Relaxed crystal structures

Sc2HfGeSe6 (R-3), relaxed in r2SCAN:
{"group": "R-3", "cell": {"a": 6.665, "c": 19.831}, "sites": [["Hf", "3a", 0, 0, 0], ["Ge", "3b", 0, 0, 0.5], ["Sc", "6c", 0, 0, 0.3261], ["Se", "18f", 0.3232, -0.0097, 0.0774]]}

Sc2Hf4GeSe12 (C2/m), relaxed in r2SCAN:
{"group": "I2/m", "cell": {"a": 6.62, "b": 11.441, "c": 12.992, "beta": 89.72}, "sites": [["Ge", "2a", 0, 0, 0], ["Sc", "4i", -0.0068, 0, 0.2672], ["Hf", "8j", 0.0111, 0.3334, 0.2443], ["Se", "4i", 0.3312, 0, 0.135], ["Se", "8j", 0.829, 0.1655, 0.1359], ["Se", "4i", 0.8517, 0.5, 0.1277], ["Se", "8j", 0.3347, 0.3259, 0.1274]]}

Sc2Zr4GeSe12 (C2/m), relaxed in r2SCAN:
{"group": "I2/m", "cell": {"a": 6.653, "b": 11.505, "c": 12.987, "beta": 89.83}, "sites": [["Ge", "2a", 0, 0, 0], ["Sc", "4i", -0.0057, 0, 0.2665], ["Zr", "8j", 0.0103, 0.3335, 0.2431], ["Se", "4i", 0.329, 0, 0.1348], ["Se", "8j", 0.8296, 0.1638, 0.1348], ["Se", "4i", 0.8472, 0.5, 0.1263], ["Se", "8j", 0.3361, 0.3269, 0.127]]}

Sc2HfGeSe6 (C2/m), relaxed in r2SCAN:
{"group": "C2/m", "cell": {"a": 6.631, "b": 11.532, "c": 6.9, "beta": 108.4}, "sites": [["Hf", "2b", 0, 0.5, 0], ["Sc", "4g", 0, 0.1651, 0], ["Ge", "2c", 0, 0, 0.5], ["Se", "4i", 0.2458, 0, 0.2363], ["Se", "8j", 0.2435, 0.3371, 0.2359]]}

Sc2Hf2GeSe8 (C2/m), relaxed in r2SCAN:
{"group": "C2/m", "cell": {"a": 13.261, "b": 7.62, "c": 7.883, "beta": 123.63}, "sites": [["Ge", "2a", 0, 0, 0], ["Sc", "2c", 0, 0, 0.5], ["Sc", "2d", 0, 0.5, 0.5], ["Hf", "4f", 0.25, 0.25, 0.5], ["Se", "8j", 0.0074, 0.2517, 0.2633], ["Se", "4i", 0.2528, 0, 0.2598], ["Se", "4i", 0.7553, 0, 0.2695]]}

Sc2Zr4GeSe12 (C2/m), relaxed in r2SCAN:
{"group": "I2/m", "cell": {"a": 6.657, "b": 11.496, "c": 13.783, "beta": 108.36}, "sites": [["Ge", "2a", 0, 0, 0], ["Sc", "4i", 0.4953, 0, 0.2562], ["Zr", "8j", -0.0032, 0.1662, 0.2568], ["Se", "4i", 0.7611, 0, 0.1331], ["Se", "8j", 0.2493, 0.1642, 0.1316], ["Se", "4i", 0.2597, 0.5, 0.1287], ["Se", "8j", 0.7611, 0.3304, 0.1322]]}

Hf3GeSe7 (P-3), relaxed in r2SCAN:
{"group": "P-3", "cell": {"a": 10.078, "c": 6.469}, "sites": [["Ge", "1a", 0, 0, 0], ["Ge", "1b", 0, 0, 0.5], ["Hf", "6g", 0.431, 0.1443, 0], ["Se", "6g", 0.2483, 0.1984, 0.2425], ["Se", "6g", 0.5266, 0.6223, 0.2369], ["Se", "2d", "1/3", "2/3", 0.7616]]}

Sc2Zr5GeSe14 (P-1), relaxed in r2SCAN:
{"group": "P-1", "cell": {"a": 8.802, "b": 8.78, "c": 8.795, "alpha": 70.46, "beta": 70.38, "gamma": 70.33}, "sites": [["Zr", "1a", 0, 0, 0], ["Ge", "1h", 0.5, 0.5, 0.5], ["Sc", "2i", 0.4305, 0.7226, 0.8555], ["Zr", "2i", 0.723, 0.8575, 0.427], ["Zr", "2i", 0.8499, 0.4328, 0.7293], ["Se", "2i", 0.3137, 0.0365, 0.8839], ["Se", "2i", 0.0349, 0.8838, 0.3163], ["Se", "2i", 0.8845, 0.3161, 0.0349], ["Se", "2i", 0.5985, 0.176, 0.4627], ["Se", "2i", 0.1778, 0.4618, 0.5974], ["Se", "2i", 0.4588, 0.5991, 0.1787], ["Se", "2i", 0.749, 0.748, 0.7445]]}

Sc2Zr5GeSe14 (P-1), relaxed in r2SCAN:
{"group": "P-1", "cell": {"a": 10.146, "b": 10.137, "c": 7.606, "alpha": 61.36, "beta": 112.54, "gamma": 120.01}, "sites": [["Zr", "1a", 0, 0, 0], ["Ge", "1f", 0.5, 0, 0.5], ["Sc", "2i", 0.4215, 0.1476, -0.0282], ["Zr", "2i", 0.2926, 0.4332, 0.0008], ["Zr", "2i", 0.8635, 0.2835, 0.0014], ["Se", "2i", 0.2732, 0.1236, 0.2334], ["Se", "2i", 0.6984, 0.262, 0.2313], ["Se", "2i", 0.4097, 0.8387, 0.2374], ["Se", "2i", 0.1322, 0.4126, 0.233], ["Se", "2i", 0.5587, 0.544, 0.2433], ["Se", "2i", 0.9818, 0.6937, 0.2355], ["Se", "2i", 0.8518, 0.9823, 0.2433]]}

Sc2Hf3GeSe10 (P-1), relaxed in r2SCAN:
{"group": "P-1", "cell": {"a": 6.615, "b": 10.1, "c": 7.632, "alpha": 67.23, "beta": 64.42, "gamma": 70.87}, "sites": [["Hf", "1a", 0, 0, 0], ["Ge", "1g", 0, 0.5, 0.5], ["Sc", "2i", 0.2101, 0.6058, -0.0243], ["Hf", "2i", 0.4091, 0.1972, 0.0076], ["Se", "2i", 0.2397, 0.9524, 0.231], ["Se", "2i", 0.4339, 0.558, 0.2362], ["Se", "2i", 0.6415, 0.1433, 0.2413], ["Se", "2i", 0.839, 0.7521, 0.226], ["Se", "2i", 0.0528, 0.3511, 0.235]]}

Sc2Zr5GeSe14 (P-1), relaxed in r2SCAN:
{"group": "P-1", "cell": {"a": 10.12, "b": 10.131, "c": 6.941, "alpha": 84.06, "beta": 77.89, "gamma": 120.03}, "sites": [["Zr", "1a", 0, 0, 0], ["Ge", "1f", 0.5, 0, 0.5], ["Sc", "2i", 0.43, 0.144, 0.0005], ["Zr", "2i", 0.2882, 0.4217, 0.0031], ["Zr", "2i", 0.8617, 0.2907, -0.0094], ["Se", "2i", 0.1801, 0.1446, 0.2344], ["Se", "2i", 0.6131, 0.2861, 0.2381], ["Se", "2i", 0.0382, 0.4292, 0.2334], ["Se", "2i", 0.4658, 0.5718, 0.2354], ["Se", "2i", 0.8948, 0.7187, 0.2372], ["Se", "2i", 0.3243, 0.8596, 0.2405], ["Se", "2i", 0.753, 0.0054, 0.2368]]}

Sc2Zr5GeSe14 (P1), relaxed in r2SCAN:
{"group": "P1", "cell": {"a": 10.17, "b": 10.203, "c": 6.739, "alpha": 84.09, "beta": 77.5, "gamma": 120.32}, "sites": [["Zr", "1a", 0, 0, 0], ["Sc", "1a", 0.4986, -0.0002, 0.5062], ["Ge", "1a", 0.4244, 0.1528, 0.009], ["Sc", "1a", 0.5674, 0.8557, 0.0085], ["Zr", "1a", 0.2824, 0.4201, 0.012], ["Zr", "1a", 0.7049, 0.5772, 0.012], ["Zr", "1a", 0.8598, 0.2931, -0.0088], ["Zr", "1a", 0.1332, 0.7081, 0.0252], ["Se", "1a", 0.1722, 0.1455, 0.2461], ["Se", "1a", 0.8149, 0.8536, 0.7692], ["Se", "1a", 0.6102, 0.285, 0.2554], ["Se", "1a", 0.3851, 0.7185, 0.7616], ["Se", "1a", 0.0322, 0.4279, 0.246], ["Se", "1a", 0.9566, 0.5714, 0.7724], ["Se", "1a", 0.4589, 0.5704, 0.2525], ["Se", "1a", 0.5326, 0.4334, 0.7692], ["Se", "1a", 0.8933, 0.7229, 0.2529], ["Se", "1a", 0.1038, 0.2825, 0.7622], ["Se", "1a", 0.3207, 0.8549, 0.2594], ["Se", "1a", 0.6757, 0.1381, 0.7576], ["Se", "1a", 0.7476, 0.0056, 0.2512], ["Se", "1a", 0.2431, 0.9925, 0.7631]]}
